Relaxed surfaces of Ca2TiRuO6 (P21/c)

Miller indices refer to the conventional cell with roughly a = 7.6 Å, b = 5.4 Å, c = 5.5 Å, beta = 90.0°. A slab's termination, or an adsorbate's site, needn't be the most stable one. Unless it was free, the lattice is the bulk crystal's, which may come from another functional.

A (211) slab (12 Ca, 36 O, 6 Ru and 6 Ti atoms, net moment 10.8 μB), relaxed in RPBE:
60
Lattice="7.7849 0 0 -0.1952 11.0375 0 0 0 22.9855" pbc="T T F"
O 5.626 3.042 7.725
O 1.431 10.895 7.673
O 1.717 5.175 7.787
O 5.829 8.589 7.777
O 3.832 6.766 8.318
Ca 3.811 4.259 8.549
O 3.935 0.926 8.64
Ca 7.574 4.231 8.656
Ru 1.94 1.238 8.82
Ru 5.817 1.533 8.814
Ti 1.961 6.653 8.775
Ti 5.701 7.149 8.809
Ca -0.028 9.476 8.803
Ca 3.94 9.645 8.829
O 0.056 1.92 8.856
O -0.101 6.893 8.94
O 2.02 8.602 9.628
O 5.575 5.184 9.828
O 6.035 10.794 9.775
O 2.407 2.99 9.949
O 2.187 5.808 10.413
O 5.351 8.034 10.374
O 5.608 2.423 10.534
O 1.743 0.361 10.558
O 0.03 4.106 11.045
Ca 7.715 1.617 11.303
Ca 3.726 1.494 11.522
Ti 1.964 4.156 11.493
Ti 5.857 4.156 11.493
Ca 0.202 6.817 11.464
O -0.09 9.195 11.509
Ru 1.867 9.675 11.493
Ru 5.759 9.675 11.493
O 3.823 10.154 11.476
Ca 3.998 6.695 11.683
O 3.899 4.206 11.94
O 2.185 7.951 12.428
O 6.105 5.889 12.452
O 6.362 0.277 12.611
O 1.741 2.504 12.573
O 1.521 5.322 13.037
O 6.138 3.128 13.158
O 5.483 8.555 13.21
O 1.713 10.748 13.357
O 4.029 1.419 14.046
O 3.872 6.392 14.13
Ti 6.012 1.163 14.176
Ti 1.967 1.659 14.21
Ru 5.896 6.778 14.171
Ru 1.989 7.074 14.165
Ca 7.578 9.704 14.157
Ca 3.761 9.874 14.182
Ca 4.14 4.081 14.329
O -0.007 7.386 14.346
Ca 0.117 4.053 14.436
O 0.097 1.546 14.667
O 2.211 3.137 15.198
O 5.689 10.76 15.208
O 6.087 5.27 15.261
O 2.302 8.454 15.312

A (211) slab with O added as an adsorbate (12 Ca, 37 O, 6 Ru and 6 Ti atoms, net moment 5.3 μB), relaxed in RPBE with the first 36 atoms held:
61
Lattice="7.7849 0 0 -0.1952 11.0375 0 0 0 22.9855" pbc="T T F"
O 1.425 10.898 6.42
O 5.625 3.039 6.474
O 1.716 5.174 6.537
O 5.828 8.588 6.526
O 3.83 6.765 7.069
Ca 3.811 4.257 7.3
O 3.933 0.925 7.39
Ca 7.571 4.232 7.407
Ti 1.962 6.651 7.524
Ru 1.939 1.238 7.569
Ru 5.816 1.532 7.564
O 0.055 1.922 7.609
Ti 5.702 7.149 7.558
Ca -0.028 9.475 7.552
Ca 3.94 9.646 7.584
O -0.102 6.892 7.689
O 2.018 8.602 8.379
O 6.036 10.793 8.525
O 5.574 5.183 8.577
O 2.408 2.989 8.699
O 5.354 8.033 9.124
O 2.187 5.808 9.163
O 1.742 0.36 9.307
O 5.608 2.423 9.283
O 0.03 4.107 9.795
Ca 7.715 1.618 10.053
Ti 1.964 4.156 10.243
Ti 5.857 4.156 10.243
Ca 0.202 6.818 10.214
Ru 1.867 9.675 10.243
Ru 5.759 9.675 10.243
O 3.824 10.154 10.221
Ca 3.726 1.494 10.272
O -0.091 9.195 10.265
Ca 3.998 6.694 10.433
O 3.899 4.205 10.69
O 2.203 7.978 11.128
O 6.104 5.939 11.19
O 6.276 0.303 11.265
O 1.775 2.619 11.349
O 1.479 5.44 11.791
O 6.135 3.194 11.878
O 5.429 8.568 11.864
O 1.741 10.58 11.929
O 4.105 1.529 12.791
O 3.845 6.463 12.843
Ti 6.068 1.168 12.875
Ru 5.934 6.923 12.865
Ru 1.961 7.124 12.871
Ca 0.177 4.027 13.105
Ca 4.136 4.118 13.05
O -0.008 7.532 13.09
O 0.069 1.641 13.306
Ti 2.101 1.687 13.339
Ca 3.655 10.119 13.441
Ca 0.294 10.03 13.762
O 6.131 5.44 13.933
O 5.804 10.777 13.959
O 2.231 3.308 14.08
O 2.254 8.401 14.142
O 2.208 0.316 14.499

A (211) slab with O added as an adsorbate (12 Ca, 37 O, 6 Ru and 6 Ti atoms, net moment 10.2 μB), relaxed in RPBE with the first 36 atoms held:
61
Lattice="7.7849 0 0 -0.1952 11.0375 0 0 0 22.9855" pbc="T T F"
O 1.425 10.898 6.42
O 5.625 3.039 6.474
O 1.716 5.174 6.537
O 5.828 8.588 6.526
O 3.83 6.765 7.069
Ca 3.811 4.257 7.3
O 3.933 0.925 7.39
Ca 7.571 4.232 7.407
Ti 1.962 6.651 7.524
Ru 1.939 1.238 7.569
Ru 5.816 1.532 7.564
O 0.055 1.922 7.609
Ti 5.702 7.149 7.558
Ca -0.028 9.475 7.552
Ca 3.94 9.646 7.584
O -0.102 6.892 7.689
O 2.018 8.602 8.379
O 6.036 10.793 8.525
O 5.574 5.183 8.577
O 2.408 2.989 8.699
O 5.354 8.033 9.124
O 2.187 5.808 9.163
O 1.742 0.36 9.307
O 5.608 2.423 9.283
O 0.03 4.107 9.795
Ca 7.715 1.618 10.053
Ti 1.964 4.156 10.243
Ti 5.857 4.156 10.243
Ca 0.202 6.818 10.214
Ru 1.867 9.675 10.243
Ru 5.759 9.675 10.243
O 3.824 10.154 10.221
Ca 3.726 1.494 10.272
O -0.091 9.195 10.265
Ca 3.998 6.694 10.433
O 3.899 4.205 10.69
O 6.092 5.922 11.198
O 6.378 0.265 11.342
O 1.747 2.499 11.314
O 2.214 7.981 11.262
O 1.518 5.326 11.726
O 6.147 3.156 11.907
O 5.489 8.566 11.947
O 1.712 10.738 12.065
O 4.05 1.364 12.703
Ti 5.993 1.164 12.905
Ti 1.955 1.6 12.925
O 3.894 6.46 12.89
Ru 5.887 6.779 12.912
Ca 7.6 9.738 12.938
Ca 3.762 9.847 12.876
O -0.06 7.44 13.033
Ca 4.074 4.122 13.112
Ru 1.927 6.995 13.121
Ca 0.24 4.089 13.331
O 0.1 1.515 13.392
O 5.679 10.766 13.942
O 2.296 2.974 13.99
O 6.081 5.292 13.995
O 2.193 8.564 13.977
O 1.66 5.753 14.347

A (211) slab with Cl added as an adsorbate (12 Ca, 1 Cl, 36 O, 6 Ru and 6 Ti atoms, net moment 8.6 μB), relaxed in RPBE with the first 36 atoms held:
61
Lattice="7.7849 0 0 -0.1952 11.0375 0 0 0 22.9855" pbc="T T F"
O 1.425 10.898 6.42
O 5.625 3.039 6.474
O 1.716 5.174 6.537
O 5.828 8.588 6.526
O 3.83 6.765 7.069
Ca 3.811 4.257 7.3
O 3.933 0.925 7.39
Ca 7.571 4.232 7.407
Ti 1.962 6.651 7.524
Ru 1.939 1.238 7.569
Ru 5.816 1.532 7.564
O 0.055 1.922 7.609
Ti 5.702 7.149 7.558
Ca -0.028 9.475 7.552
Ca 3.94 9.646 7.584
O -0.102 6.892 7.689
O 2.018 8.602 8.379
O 6.036 10.793 8.525
O 5.574 5.183 8.577
O 2.408 2.989 8.699
O 5.354 8.033 9.124
O 2.187 5.808 9.163
O 1.742 0.36 9.307
O 5.608 2.423 9.283
O 0.03 4.107 9.795
Ca 7.715 1.618 10.053
Ti 1.964 4.156 10.243
Ti 5.857 4.156 10.243
Ca 0.202 6.818 10.214
Ru 1.867 9.675 10.243
Ru 5.759 9.675 10.243
O 3.824 10.154 10.221
Ca 3.726 1.494 10.272
O -0.091 9.195 10.265
Ca 3.998 6.694 10.433
O 3.899 4.205 10.69
O 6.113 5.922 11.172
O 6.339 0.295 11.339
O 2.232 8.033 11.296
O 1.753 2.567 11.366
O 1.499 5.393 11.811
O 6.117 3.182 11.91
O 1.698 10.686 11.947
O 5.452 8.598 11.967
O 4.02 1.469 12.731
O 3.925 6.381 12.785
Ti 5.983 1.212 12.89
Ru 5.908 6.82 12.878
O -0.007 7.492 12.924
Ru 1.935 6.978 12.974
Ca 7.596 9.831 13.011
Ca 3.719 9.952 12.971
Ti 1.984 1.673 13.128
Ca 4.149 4.117 13.079
Ca 0.117 4.044 13.193
O 0.061 1.629 13.335
O 5.66 10.827 13.938
O 2.209 3.186 13.987
O 6.142 5.336 13.981
O 2.141 7.193 14.652
Cl 1.923 10.865 14.929

A (211) slab with Cl added as an adsorbate (12 Ca, 1 Cl, 36 O, 6 Ru and 6 Ti atoms, net moment 12.3 μB), relaxed in RPBE with the first 36 atoms held:
61
Lattice="7.7849 0 0 -0.1952 11.0375 0 0 0 22.9855" pbc="T T F"
O 1.425 10.898 6.42
O 5.625 3.039 6.474
O 1.716 5.174 6.537
O 5.828 8.588 6.526
O 3.83 6.765 7.069
Ca 3.811 4.257 7.3
O 3.933 0.925 7.39
Ca 7.571 4.232 7.407
Ti 1.962 6.651 7.524
Ru 1.939 1.238 7.569
Ru 5.816 1.532 7.564
O 0.055 1.922 7.609
Ti 5.702 7.149 7.558
Ca -0.028 9.475 7.552
Ca 3.94 9.646 7.584
O -0.102 6.892 7.689
O 2.018 8.602 8.379
O 6.036 10.793 8.525
O 5.574 5.183 8.577
O 2.408 2.989 8.699
O 5.354 8.033 9.124
O 2.187 5.808 9.163
O 1.742 0.36 9.307
O 5.608 2.423 9.283
O 0.03 4.107 9.795
Ca 7.715 1.618 10.053
Ti 1.964 4.156 10.243
Ti 5.857 4.156 10.243
Ca 0.202 6.818 10.214
Ru 1.867 9.675 10.243
Ru 5.759 9.675 10.243
O 3.824 10.154 10.221
Ca 3.726 1.494 10.272
O -0.091 9.195 10.265
Ca 3.998 6.694 10.433
O 3.899 4.205 10.69
O 6.088 5.917 11.179
O 2.185 7.963 11.215
O 6.369 0.264 11.334
O 1.752 2.499 11.304
O 1.536 5.293 11.812
O 6.146 3.149 11.906
O 5.485 8.573 11.937
O 1.708 10.735 12.015
O 4.044 1.341 12.712
Ti 5.998 1.152 12.903
Ti 1.964 1.6 12.916
O 3.871 6.463 12.855
Ru 5.874 6.777 12.893
Ca 3.767 9.861 12.893
Ru 1.923 7.039 13.014
O -0.053 7.41 12.966
Ca -0.152 9.715 12.975
Ca 4.063 4.137 13.113
O 0.107 1.5 13.383
Ca 0.206 4.058 13.356
O 2.142 8.619 13.928
O 5.694 10.751 13.937
O 2.291 2.973 13.969
O 6.055 5.283 13.968
Cl 1.677 5.82 15.061
